Relaxed structures from a DFT study of these cases:
- (2,4-dimethylpentadienyl)(ethylcyclopentadienyl)ruthenium adsorbed on a full inhibitor layer of acetylacetone (enol) (bound by Hacac + NH2* → C5H7O2* + NH3; 3.4 per nm²) on amorphous Si3N4 with 4.3 NH2 and 4.3 NH per nm²
- the reaction N-H* + Ru(EtCp)(dmpd) → N-Ru(EtCp)* + Hdmpd (Ru(EtCp)(dmpd) = (2,4-dimethylpentadienyl)(ethylcyclopentadienyl)ruthenium) at a full inhibitor layer of acetylacetone (enol) (bound by Hacac + NH2* → C5H7O2* + NH3; 3.4 per nm²) on amorphous Si3N4 with 4.3 NH2 and 4.3 NH per nm²
- the reaction [C5H7O2]* + Ru(EtCp)(dmpd) → dmpd* + [C5H7O2]Ru(EtCp) (Ru(EtCp)(dmpd) = (2,4-dimethylpentadienyl)(ethylcyclopentadienyl)ruthenium) at a full inhibitor layer of acetylacetone (enol) (bound by Hacac + NH2* → C5H7O2* + NH3; 3.4 per nm²) on amorphous Si3N4 with 4.3 NH2 and 4.3 NH per nm²
- the reaction N-H* + Ru(EtCp)(dmpd) → N-Ru(dmpd)* + EtCpH (Ru(EtCp)(dmpd) = (2,4-dimethylpentadienyl)(ethylcyclopentadienyl)ruthenium) at a full inhibitor layer of acetylacetone (enol) (bound by Hacac + NH2* → C5H7O2* + NH3; 3.4 per nm²) on amorphous Si3N4 with 4.3 NH2 and 4.3 NH per nm²
- (2,4-dimethylpentadienyl)(ethylcyclopentadienyl)ruthenium adsorbed on a full inhibitor layer of acetylacetone (enol) (bound by Hacac + NH2* → C5H7O2* + NH3; 3.4 per nm²), less one molecule per cell, on amorphous Si3N4 with 4.3 NH2 and 4.3 NH per nm²
- the reaction N-H* + Ru(EtCp)(dmpd) → N-Ru(EtCp)* + Hdmpd (Ru(EtCp)(dmpd) = (2,4-dimethylpentadienyl)(ethylcyclopentadienyl)ruthenium) at a full inhibitor layer of acetylacetone (enol) (bound by Hacac + NH2* → C5H7O2* + NH3; 3.4 per nm²), less one molecule per cell, on amorphous Si3N4 with 4.3 NH2 and 4.3 NH per nm²
- the reaction N-H* + Ru(EtCp)(dmpd) → N-Ru(dmpd)* + EtCpH (Ru(EtCp)(dmpd) = (2,4-dimethylpentadienyl)(ethylcyclopentadienyl)ruthenium) at a full inhibitor layer of acetylacetone (enol) (bound by Hacac + NH2* → C5H7O2* + NH3; 3.4 per nm²), less one molecule per cell, on amorphous Si3N4 with 4.3 NH2 and 4.3 NH per nm²
- the reaction [C5H7O2]* + Ru(EtCp)(dmpd) → dmpd* + [C5H7O2]Ru(EtCp) (Ru(EtCp)(dmpd) = (2,4-dimethylpentadienyl)(ethylcyclopentadienyl)ruthenium) at a full inhibitor layer of acetylacetone (enol) (bound by Hacac + NH2* → C5H7O2* + NH3; 3.4 per nm²), less one molecule per cell, on amorphous Si3N4 with 4.3 NH2 and 4.3 NH per nm²

They can include metastable forms and reference structures, such as a clean host or a free molecule. Learned potentials proposed many of the starting structures, and made any amorphous part.

A slab (C29H63N43O6RuSi31), relaxed in r2SCAN+rVV10 with the first 39 atoms held:
173
Lattice="10.7284 0 0 0.5929 10.8538 0 0 0 30" pbc="T T F"
H 2.188 4.547 6
H 5.754 2.33 6.18
H 10.494 4.261 6.169
H 3.997 7.335 6.398
H 6.981 8.052 6.417
H 3.483 2.948 6.589
H 6.258 10.457 6.727
H 5.228 4.859 6.786
Si 1.007 4.577 6.898
H 1.956 8.568 7.009
H 10.335 1.802 7.178
N 3.734 6.919 7.282
Si 5.192 1.868 7.478
N 3.711 2.662 7.536
N 8.811 6.255 7.483
H 2.967 10.382 7.474
N 5.474 0.144 7.553
H 8.732 0.884 7.606
H 11.187 8.916 7.608
N 0.959 6.191 7.706
Si 7.428 7.49 7.714
N 8.138 0.096 7.828
Si 4.791 5.75 7.882
Si 2.231 7.385 7.867
N 10.335 8.554 8.019
N 1.193 3.546 8.275
Si 10.277 6.88 8.401
N 3.258 10.443 8.433
Si 10.619 2.415 8.501
N 6.178 6.616 8.522
Si 6.697 0.455 8.707
N 6.376 2.136 8.839
Si 2.889 3.427 8.774
Si 9.291 9.658 8.783
Si 8.696 4.95 8.914
N 7.897 8.588 8.904
N 9.094 3.269 8.985
N 3.942 4.813 9.137
N 2.371 7.853 9.543
N 0.54 1.13 9.55
Si 2.264 0.802 9.613
Si 3.486 9.264 9.631
N 9.796 5.965 9.78
Si 7.483 3.028 9.881
N 7.272 4.743 9.887
N 3.075 2.276 10.016
N 4.985 8.637 9.995
Si 6.641 8.924 10.028
Si 6.433 6.202 10.208
N 7.097 10.531 10.349
N 9.639 10.499 10.321
Si 3.951 5.089 10.824
N 3.43 10.571 10.8
Si 10.516 0.265 10.887
Si 1.981 7.071 11.097
N 7.049 7.593 11.076
N 5.023 6.293 11.235
N 2.336 5.346 11.317
Si 10.045 5.761 11.436
N 7.765 2.527 11.533
Si 8.406 10.322 11.518
Si 3.689 2.445 11.639
N 4.672 3.793 11.624
Si 4.714 7.957 11.606
N 0.969 9.705 11.648
N 0.394 7.059 11.713
N 10.555 4.131 11.78
N 3.051 7.995 12.12
N 10.477 1.387 12.228
Si 4.401 10.709 12.237
N 4.76 1.27 12.261
Si 9.427 2.818 12.266
Si 1.448 4.243 12.338
Si 10.666 8.556 12.426
N 8.979 8.843 12.394
H 5.066 4.056 12.521
N 8.739 6.027 12.51
Si 7.931 7.499 12.5
N 2.233 2.714 12.604
N 5.291 9.284 12.576
Si 6.454 1.782 12.781
N 7.33 0.317 12.9
Si 2.169 9.346 12.858
Si 1.269 1.375 13.157
H 8.559 5.256 13.155
N 2.949 10.843 13.303
H 3.755 5.964 13.461
H 5.279 9.053 13.571
H 7.827 0.116 13.751
N 9.055 3.348 13.845
O 6.908 7.524 13.847
O 1.272 4.907 13.897
N 0.922 8.704 13.862
N 6.263 2.58 14.293
H 6.686 3.501 14.315
H 3.891 4.385 14.273
H 8.412 2.77 14.371
H 9.821 3.668 14.43
C 3.571 5.429 14.392
H 9.792 0.061 14.517
H 1.08 7.976 14.548
O 0.634 1.621 14.666
H 4.429 0.555 14.786
C 2.133 5.441 14.752
H 9.358 7.579 14.972
O 4.304 8.387 15.002
C 7.214 7.493 15.144
H 7.377 10.133 15.085
H 4.166 5.887 15.171
H 8.708 5.98 15.2
H 9.501 9.563 15.253
C 10.049 10.477 15.45
C 8.578 7.022 15.497
H 6.065 4.873 15.612
C 4.937 0.354 15.716
H 2.866 2.685 15.783
H 8.792 0.352 15.924
C 1.122 1.457 15.899
C 6.821 10.599 15.876
C 1.732 5.919 15.97
C 4.927 8.187 16.045
H 1.342 3.49 16.142
H 8.136 3.704 16.105
C 6.321 7.815 16.119
O 10.36 4.863 16.214
H 9.251 2.301 16.366
C 1.932 2.602 16.35
C 11.181 10.189 16.389
H 2.49 6.435 16.543
Ru 6.335 1.818 16.595
C 8.325 2.792 16.642
H 8.767 7.088 16.565
C 0.813 0.396 16.674
C 6.204 4.968 16.691
C 0.505 5.612 16.661
H 7.244 5.215 16.891
C 4.443 0.704 16.985
H 5.606 5.821 16.999
O 11.221 9.141 17.032
H 6.714 7.723 17.122
H 3.497 1.157 17.198
H 3.637 4.263 17.225
H 3.196 8.668 17.223
H 8.598 9.048 17.281
C 7.129 10.568 17.267
H 2.14 2.562 17.415
C 4.208 8.293 17.373
C 5.73 3.782 17.468
H 1.31 0.317 17.635
C 5.444 0.365 17.937
H 4.164 7.311 17.856
C 8.245 9.833 17.946
C 7.894 2.623 17.966
C 4.337 3.988 18.012
C 0.389 6.148 18.069
H 0.482 7.235 18.071
H 4.757 8.949 18.052
H 9.113 10.471 18.091
C 6.593 3.066 18.333
H 9.525 1.327 18.51
H 3.956 3.11 18.533
H 10.165 5.84 18.499
H 4.351 4.822 18.729
H 1.204 5.745 18.68
H 5.359 0.504 19.006
C 8.74 1.919 18.98
H 6.976 8.582 19.205
H 6.211 2.708 19.287
C 7.851 9.231 19.291
H 9.24 2.688 19.579
H 8.161 1.294 19.663
H 8.676 8.636 19.687
H 7.616 10 20.03

A slab (C22H51N43O6RuSi31), relaxed in r2SCAN+rVV10 with the first 39 atoms held:
154
Lattice="10.7284 0 0 0.5929 10.8538 0 0 0 30" pbc="T T F"
H 2.188 4.547 6
H 5.754 2.33 6.18
H 10.494 4.261 6.169
H 3.997 7.335 6.398
H 6.981 8.052 6.417
H 3.483 2.948 6.589
H 6.258 10.457 6.727
H 5.228 4.859 6.786
Si 1.007 4.577 6.898
H 1.956 8.568 7.009
H 10.335 1.802 7.178
N 3.734 6.919 7.282
Si 5.192 1.868 7.478
N 3.711 2.662 7.536
N 8.811 6.255 7.483
H 2.967 10.382 7.474
N 5.474 0.144 7.553
H 8.732 0.884 7.606
H 11.187 8.916 7.608
N 0.959 6.191 7.706
Si 7.428 7.49 7.714
N 8.138 0.096 7.828
Si 4.791 5.75 7.882
Si 2.231 7.385 7.867
N 10.335 8.554 8.019
N 1.193 3.546 8.275
Si 10.277 6.88 8.401
N 3.258 10.443 8.433
Si 10.619 2.415 8.501
N 6.178 6.616 8.522
Si 6.697 0.455 8.707
N 6.376 2.136 8.839
Si 2.889 3.427 8.774
Si 9.291 9.658 8.783
Si 8.696 4.95 8.914
N 7.897 8.588 8.904
N 9.094 3.269 8.985
N 3.942 4.813 9.137
N 2.371 7.853 9.543
Si 2.252 0.793 9.612
N 0.529 1.131 9.559
Si 3.489 9.263 9.632
Si 7.513 3.022 9.831
N 9.795 5.958 9.796
N 7.274 4.735 9.894
N 3.055 2.262 10
N 4.988 8.638 10.012
Si 6.649 8.916 10.043
Si 6.423 6.194 10.215
N 7.097 10.533 10.347
N 9.637 10.51 10.33
Si 3.921 5.098 10.822
N 3.424 10.565 10.801
Si 10.517 0.265 10.9
Si 1.949 7.079 11.104
N 7.068 7.576 11.083
N 5.008 6.296 11.234
N 2.291 5.349 11.293
N 7.848 2.44 11.428
Si 10.014 5.769 11.465
Si 8.403 10.38 11.533
Si 3.653 2.442 11.618
N 4.615 3.79 11.585
Si 4.688 7.953 11.62
N 0.963 9.699 11.647
N 11.087 7.077 11.74
N 10.501 4.142 11.886
N 3.027 7.989 12.137
N 4.744 1.276 12.243
Si 4.398 10.704 12.242
N 10.49 1.37 12.266
Si 9.423 2.764 12.303
Si 1.443 4.244 12.36
Si 10.631 8.588 12.442
N 8.939 8.898 12.415
H 5.059 3.95 12.498
N 8.694 6.04 12.547
Si 7.903 7.539 12.538
Si 6.453 1.855 12.573
N 2.207 2.699 12.595
N 5.289 9.272 12.594
N 7.368 0.443 12.924
Si 2.151 9.345 12.872
Si 1.283 1.355 13.197
H 6.86 3.888 13.198
N 2.959 10.823 13.303
H 8.762 5.525 13.416
H 3.86 5.831 13.474
N 6.287 3.163 13.646
H 5.223 9.032 13.59
H 7.766 10.706 13.722
O 1.367 4.911 13.899
O 6.942 7.572 13.922
N 0.876 8.761 13.888
N 9.097 3.03 14.052
H 4.07 4.251 14.254
H 9.755 3.712 14.447
C 3.709 5.276 14.399
H 9.385 2.157 14.497
H 1.019 8.041 14.585
H 10.092 10.707 14.708
O 0.716 1.531 14.756
C 2.283 5.275 14.794
H 9.371 8.086 14.917
O 4.321 8.326 15.015
H 4.316 5.74 15.167
C 7.285 7.746 15.204
H 3.352 1.585 15.267
Ru 7.314 3.217 15.44
H 8.953 6.444 15.411
C 8.705 7.5 15.555
C 9.792 10.785 15.753
C 1.364 1.112 15.87
H 8.908 10.174 15.932
H 8.945 0.976 15.956
O 10.378 4.949 16.016
C 2.675 1.766 16.108
C 1.912 5.616 16.06
C 4.953 8.289 16.073
H 2.529 2.849 16.182
C 6.382 8.078 16.173
H 5.779 5.335 16.516
H 4.754 2.833 16.619
C 0.589 5.484 16.612
H 8.926 7.768 16.586
C 0.844 0.198 16.714
H 2.696 5.978 16.712
C 10.899 10.328 16.66
C 6.298 4.436 16.808
C 5.759 3.12 16.868
H 3.135 1.401 17.024
C 6.838 2.251 17.246
C 7.682 4.374 17.203
H 8.37 5.202 17.22
H 6.797 8.138 17.172
H 3.156 8.569 17.207
H 6.776 1.175 17.345
C 4.224 8.458 17.385
O 10.727 9.376 17.42
C 8.018 3.032 17.518
H 10.142 3.006 17.634
H 2.05 10.783 17.566
H 4.602 9.338 17.913
H 9.375 1.481 18.049
C 0.403 6.045 18.001
H 0.468 7.138 17.961
H 4.41 7.602 18.041
C 9.287 2.563 18.151
H 10.163 5.76 18.405
H 1.194 5.698 18.669
C 9.336 2.918 19.64
H 9.273 3.998 19.788
H 10.264 2.564 20.093
H 8.501 2.462 20.176

A slab (C15H43N43O6Si31), relaxed in r2SCAN+rVV10 with the first 39 atoms held:
138
Lattice="10.7284 0 0 0.5929 10.8538 0 0 0 27.5" pbc="T T F"
H 2.188 4.547 6
H 5.754 2.33 6.18
H 10.494 4.261 6.169
H 3.997 7.335 6.398
H 6.981 8.052 6.417
H 3.483 2.948 6.589
H 6.258 10.457 6.727
H 5.228 4.859 6.786
Si 1.007 4.577 6.898
H 1.956 8.568 7.009
H 10.335 1.802 7.178
N 3.734 6.919 7.282
Si 5.192 1.868 7.478
N 3.711 2.662 7.536
N 8.811 6.255 7.483
H 2.967 10.382 7.474
N 5.474 0.144 7.553
H 8.732 0.884 7.605
H 11.187 8.916 7.608
N 0.959 6.191 7.706
Si 7.428 7.49 7.714
N 8.138 0.096 7.828
Si 4.791 5.75 7.882
Si 2.231 7.385 7.867
N 10.335 8.554 8.019
N 1.193 3.546 8.275
Si 10.277 6.88 8.401
N 3.258 10.443 8.433
Si 10.619 2.415 8.501
N 6.178 6.616 8.522
Si 6.697 0.455 8.707
N 6.376 2.136 8.839
Si 2.889 3.427 8.774
Si 9.291 9.658 8.783
Si 8.696 4.95 8.914
N 7.897 8.588 8.904
N 9.094 3.269 8.985
N 3.942 4.813 9.137
N 2.371 7.853 9.543
Si 2.257 0.797 9.61
N 0.536 1.132 9.556
Si 3.485 9.263 9.632
Si 7.501 3.026 9.841
N 9.794 5.966 9.79
N 7.275 4.738 9.894
N 3.065 2.266 10.002
N 4.986 8.641 10.011
Si 6.645 8.918 10.039
Si 6.426 6.198 10.215
N 7.106 10.531 10.346
N 9.652 10.51 10.321
Si 3.931 5.097 10.825
N 3.423 10.567 10.799
Si 10.535 0.257 10.901
Si 1.962 7.077 11.11
N 7.052 7.585 11.088
N 5.013 6.294 11.238
N 2.312 5.347 11.315
N 7.802 2.45 11.454
Si 10.023 5.76 11.456
Si 8.427 10.341 11.516
Si 3.666 2.449 11.617
N 4.651 3.787 11.58
Si 4.701 7.954 11.621
N 0.972 9.683 11.638
N 11.102 7.062 11.743
N 10.517 4.123 11.811
N 3.037 7.993 12.141
N 4.747 1.268 12.235
Si 4.391 10.698 12.241
N 10.507 1.363 12.263
Si 9.444 2.77 12.296
H 5.155 3.993 12.44
Si 1.431 4.24 12.351
Si 10.645 8.572 12.442
N 8.957 8.864 12.387
Si 6.465 1.775 12.544
N 8.718 6.034 12.539
Si 7.915 7.516 12.531
N 2.228 2.712 12.593
N 5.29 9.277 12.598
N 7.4 0.393 12.906
Si 2.153 9.349 12.875
Si 1.289 1.374 13.206
H 8.563 5.331 13.254
N 2.959 10.83 13.302
H 5.22 9.032 13.593
H 7.82 10.663 13.713
N 6.213 2.907 13.803
H 3.703 6.087 13.758
N 9.053 3.183 13.912
O 1.242 4.882 13.896
O 6.957 7.567 13.914
N 0.872 8.781 13.891
H 3.848 4.354 14.087
H 7.025 3.391 14.169
H 9.737 3.73 14.438
H 8.771 2.406 14.497
H 5.517 2.704 14.504
C 3.532 5.311 14.508
H 0.995 8.098 14.628
O 0.809 1.62 14.779
H 9.479 0.102 14.914
C 2.09 5.237 14.859
O 4.327 8.275 15
H 9.305 8.452 14.986
H 3.481 1.619 15.117
H 9.148 6.708 15.208
C 7.303 7.771 15.193
H 4.143 5.535 15.38
C 8.749 7.676 15.519
C 1.527 1.217 15.857
C 9.325 0.202 15.991
C 2.872 1.846 15.998
O 10.116 4.807 16.031
H 2.757 2.932 16.056
C 1.65 5.519 16.115
C 4.949 8.201 16.062
H 9.241 1.268 16.214
C 6.384 8.039 16.166
H 9.009 10.533 16.289
C 0.305 5.363 16.634
H 8.936 7.815 16.581
C 1.049 0.319 16.741
C 11.09 10.469 16.735
H 2.398 5.883 16.808
H 3.385 1.489 16.889
H 6.796 8.116 17.164
H 3.14 8.452 17.191
C 4.201 8.283 17.371
O 10.963 9.437 17.388
H 1.713 0.022 17.544
H 4.341 7.36 17.942
C 10.807 5.931 18.014
H 10.968 7.014 17.998
H 4.604 9.089 17.991
H 9.793 5.712 18.344
H 0.796 5.511 18.723

A slab (C29H63N43O6RuSi31), relaxed in r2SCAN+rVV10 with the first 39 atoms held:
173
Lattice="10.7284 0 0 0.5929 10.8538 0 0 0 30" pbc="T T F"
H 2.188 4.547 6
H 5.754 2.33 6.18
H 10.494 4.261 6.169
H 3.997 7.335 6.398
H 6.981 8.052 6.417
H 3.483 2.948 6.589
H 6.258 10.457 6.727
H 5.228 4.859 6.786
Si 1.007 4.577 6.898
H 1.956 8.568 7.009
H 10.335 1.802 7.178
N 3.734 6.919 7.282
Si 5.192 1.868 7.478
N 3.711 2.662 7.536
N 8.811 6.255 7.483
H 2.967 10.382 7.474
N 5.474 0.144 7.553
H 8.732 0.884 7.606
H 11.187 8.916 7.608
N 0.959 6.191 7.706
Si 7.428 7.49 7.714
N 8.138 0.096 7.828
Si 4.791 5.75 7.882
Si 2.231 7.385 7.867
N 10.335 8.554 8.019
N 1.193 3.546 8.275
Si 10.277 6.88 8.401
N 3.258 10.443 8.433
Si 10.619 2.415 8.501
N 6.178 6.616 8.522
Si 6.697 0.455 8.707
N 6.376 2.136 8.839
Si 2.889 3.427 8.774
Si 9.291 9.658 8.783
Si 8.696 4.95 8.914
N 7.897 8.588 8.904
N 9.094 3.269 8.985
N 3.942 4.813 9.137
N 2.371 7.853 9.543
Si 2.26 0.802 9.617
N 0.537 1.137 9.556
Si 3.483 9.265 9.633
N 9.793 5.965 9.78
Si 7.495 3.025 9.856
N 7.273 4.739 9.891
N 3.056 2.283 10.03
N 4.984 8.641 10.003
Si 6.642 8.922 10.031
Si 6.428 6.198 10.209
N 7.102 10.531 10.343
N 9.647 10.512 10.317
Si 3.941 5.086 10.825
N 3.425 10.569 10.801
Si 10.523 0.273 10.898
Si 1.972 7.072 11.096
N 7.039 7.59 11.083
N 5.016 6.288 11.234
N 2.326 5.344 11.311
Si 10.037 5.762 11.438
N 7.786 2.475 11.482
Si 8.42 10.337 11.509
N 4.645 3.789 11.639
Si 4.711 7.954 11.609
N 0.97 9.702 11.631
Si 3.66 2.439 11.661
N 11.111 7.066 11.709
N 10.55 4.126 11.775
N 3.043 7.993 12.125
N 4.756 1.26 12.238
Si 4.391 10.7 12.245
N 10.489 1.378 12.259
Si 9.439 2.801 12.279
Si 1.439 4.246 12.343
Si 10.651 8.569 12.413
N 8.961 8.853 12.378
H 5.025 4.055 12.539
N 8.732 6.032 12.516
Si 7.92 7.506 12.51
N 5.277 9.269 12.606
Si 6.475 1.783 12.653
N 2.211 2.709 12.658
N 7.401 0.369 12.897
Si 2.155 9.348 12.854
Si 1.251 1.347 13.232
H 8.567 5.269 13.175
N 2.953 10.828 13.309
H 3.764 6.108 13.488
H 5.198 9.016 13.599
N 9.074 3.38 13.836
H 8.012 10.689 13.75
H 6.65 3.697 13.89
O 1.261 4.984 13.867
O 6.925 7.538 13.881
N 0.89 8.728 13.855
N 6.307 2.757 14.058
H 3.852 4.483 14.2
H 8.427 2.866 14.418
H 9.82 3.796 14.384
C 3.554 5.522 14.382
H 5.407 0.016 14.469
H 1.055 7.96 14.495
C 2.109 5.549 14.717
O 0.632 1.4 14.79
H 9.122 6.529 15.031
H 9.268 8.279 14.987
O 4.365 8.381 15.107
H 2.705 2.982 15.245
H 4.147 5.92 15.196
C 7.28 7.595 15.166
C 5.527 0.294 15.503
H 6.011 4.865 15.537
C 8.724 7.451 15.454
H 10.484 10.501 15.656
H 1.211 3.667 15.869
H 7.78 4.596 15.942
C 1.683 6.07 15.91
H 8.21 10.506 15.889
H 3.718 1.362 15.977
C 1.234 1.616 15.972
C 1.961 2.9 16.041
Ru 6.425 2.254 16.092
O 10.31 5.008 16.146
C 4.994 8.126 16.14
C 6.697 0.095 16.238
H 9.091 2.789 16.161
C 6.743 4.369 16.166
C 6.393 7.786 16.184
H 10.935 8.9 16.258
C 4.376 0.609 16.41
H 2.431 6.6 16.482
H 8.918 7.459 16.522
C 0.443 5.774 16.59
C 10.687 9.917 16.552
H 4.324 10.599 16.623
C 8.417 2.304 16.87
H 8.796 1.291 16.997
H 2.434 3.064 17.007
C 1.153 0.834 17.078
H 4.288 4.577 17.201
H 6.83 7.726 17.173
H 9.807 9.861 17.2
H 3.35 8.721 17.405
C 1.084 10.442 17.385
C 6.363 4.025 17.476
C 4.294 8.185 17.476
C 6.461 0.625 17.554
C 5.145 1.126 17.603
H 4.086 7.168 17.819
H 1.749 1.19 17.91
C 5.046 4.545 17.985
C 11.032 6.343 17.981
H 0.596 7.396 18.041
C 8.474 3.05 18.166
H 4.926 8.646 18.236
H 5.217 5.572 18.327
H 10.013 6.198 18.338
H 7.158 0.632 18.38
H 10.575 3.274 18.428
O 1.413 9.815 18.395
C 7.433 3.826 18.475
H 0.978 5.797 18.65
H 3.663 2.208 18.705
H 4.655 3.996 18.836
C 4.501 1.531 18.888
C 9.708 2.918 18.996
H 3.812 10.626 19.125
H 9.915 1.871 19.244
H 7.384 4.386 19.407
H 5.229 2.075 19.497
C 3.992 0.315 19.671
H 9.638 3.495 19.92
H 5.405 10.482 19.891
H 3.557 0.634 20.62

A slab (C22H53N43O6RuSi31), relaxed in r2SCAN+rVV10 with the first 39 atoms held:
156
Lattice="10.7284 0 0 0.5929 10.8538 0 0 0 30" pbc="T T F"
H 2.188 4.547 6
H 5.754 2.33 6.18
H 10.494 4.261 6.169
H 3.997 7.335 6.398
H 6.981 8.052 6.417
H 3.483 2.948 6.589
H 6.258 10.457 6.727
H 5.228 4.859 6.786
Si 1.007 4.577 6.898
H 1.956 8.568 7.009
H 10.335 1.802 7.178
N 3.734 6.919 7.282
Si 5.192 1.868 7.478
N 3.711 2.662 7.536
N 8.811 6.255 7.483
H 2.967 10.382 7.474
N 5.474 0.144 7.553
H 8.732 0.884 7.606
H 11.187 8.916 7.608
N 0.959 6.191 7.706
Si 7.428 7.49 7.714
N 8.138 0.096 7.828
Si 4.791 5.75 7.882
Si 2.231 7.385 7.867
N 10.335 8.554 8.019
N 1.193 3.546 8.275
Si 10.277 6.88 8.401
N 3.258 10.443 8.433
Si 10.619 2.415 8.501
N 6.178 6.616 8.522
Si 6.697 0.455 8.707
N 6.376 2.136 8.839
Si 2.889 3.427 8.774
Si 9.291 9.658 8.783
Si 8.696 4.95 8.914
N 7.897 8.588 8.904
N 9.094 3.269 8.985
N 3.942 4.813 9.137
N 2.371 7.853 9.543
Si 2.261 0.799 9.613
N 0.539 1.135 9.554
Si 3.488 9.264 9.632
N 9.788 5.968 9.783
Si 7.497 3.025 9.853
N 7.275 4.739 9.895
N 3.072 2.271 10.01
N 4.99 8.639 10.001
Si 6.648 8.922 10.039
Si 6.43 6.199 10.214
N 7.101 10.534 10.346
N 9.642 10.516 10.323
Si 3.94 5.088 10.825
N 3.429 10.568 10.801
Si 10.522 0.271 10.896
Si 1.97 7.069 11.093
N 7.049 7.588 11.094
N 5.016 6.29 11.235
N 2.318 5.341 11.311
Si 10.026 5.758 11.443
N 7.783 2.464 11.478
Si 8.415 10.357 11.525
Si 3.663 2.446 11.635
N 4.651 3.789 11.62
Si 4.711 7.954 11.608
N 0.969 9.7 11.635
N 11.108 7.06 11.709
N 10.523 4.118 11.773
N 3.045 7.993 12.118
Si 4.39 10.702 12.249
N 4.741 1.269 12.256
N 10.487 1.375 12.253
Si 9.427 2.789 12.296
Si 1.423 4.228 12.327
Si 10.652 8.563 12.408
N 8.965 8.871 12.391
H 5.046 4.026 12.527
N 8.734 6.043 12.538
Si 7.925 7.519 12.53
Si 6.445 1.802 12.621
N 2.216 2.706 12.599
N 5.289 9.277 12.589
N 7.368 0.392 12.916
Si 2.16 9.343 12.851
Si 1.269 1.367 13.193
H 8.616 5.321 13.248
N 2.947 10.828 13.306
H 3.6 6.028 13.433
H 5.248 9.036 13.583
H 6.935 3.663 13.778
H 7.887 10.683 13.752
N 6.274 2.902 13.941
N 9.081 3.329 13.878
O 1.208 4.865 13.881
O 6.964 7.583 13.921
N 0.907 8.701 13.852
H 3.875 4.534 14.35
H 9.838 3.753 14.412
C 3.457 5.549 14.399
H 8.497 2.798 14.508
H 1.064 7.949 14.513
O 0.712 1.596 14.734
C 2.019 5.455 14.748
H 9.445 7.91 14.849
H 10.327 9.981 14.821
H 9.332 0.796 15.068
H 4 6.129 15.135
O 4.371 8.418 15.055
C 7.335 7.829 15.183
H 3.326 1.684 15.349
H 8.844 6.391 15.498
C 8.728 7.478 15.548
C 9.925 10.682 15.557
H 8.921 10.367 15.84
C 1.308 1.314 15.906
Ru 6.05 2.729 15.921
H 5.793 5.43 15.943
C 1.557 5.911 15.95
H 2.477 3.079 16.022
C 2.612 1.998 16.123
O 10.224 4.761 16.149
C 6.481 8.306 16.137
C 5.062 8.578 16.065
H 8.571 1.777 16.502
C 6.289 4.667 16.539
H 2.258 6.496 16.532
H 8.98 7.825 16.547
C 0.315 5.561 16.602
C 10.828 10.583 16.75
C 0.741 0.503 16.828
H 7.319 4.933 16.766
C 7.884 2.517 16.89
H 3.557 4.912 16.967
H 3.031 1.776 17.102
H 8.374 3.466 17.075
H 6.934 8.435 17.113
H 3.334 9.093 17.218
C 4.416 9.086 17.331
H 7.434 10.742 17.322
C 5.435 4.035 17.524
H 4.756 10.11 17.518
O 10.553 9.799 17.66
H 1.286 0.364 17.755
C 6.883 1.995 17.768
C 4.1 4.624 17.863
H 10.911 7.285 17.899
C 10.829 6.195 17.956
C 5.789 2.81 18.137
C 6.886 0.551 18.189
H 4.711 8.493 18.2
H 9.854 5.913 18.349
H 3.474 3.939 18.435
H 4.243 5.533 18.458
H 0.877 5.854 18.647
H 7.809 0.298 18.715
H 5.017 2.344 18.745
H 6.035 0.321 18.833
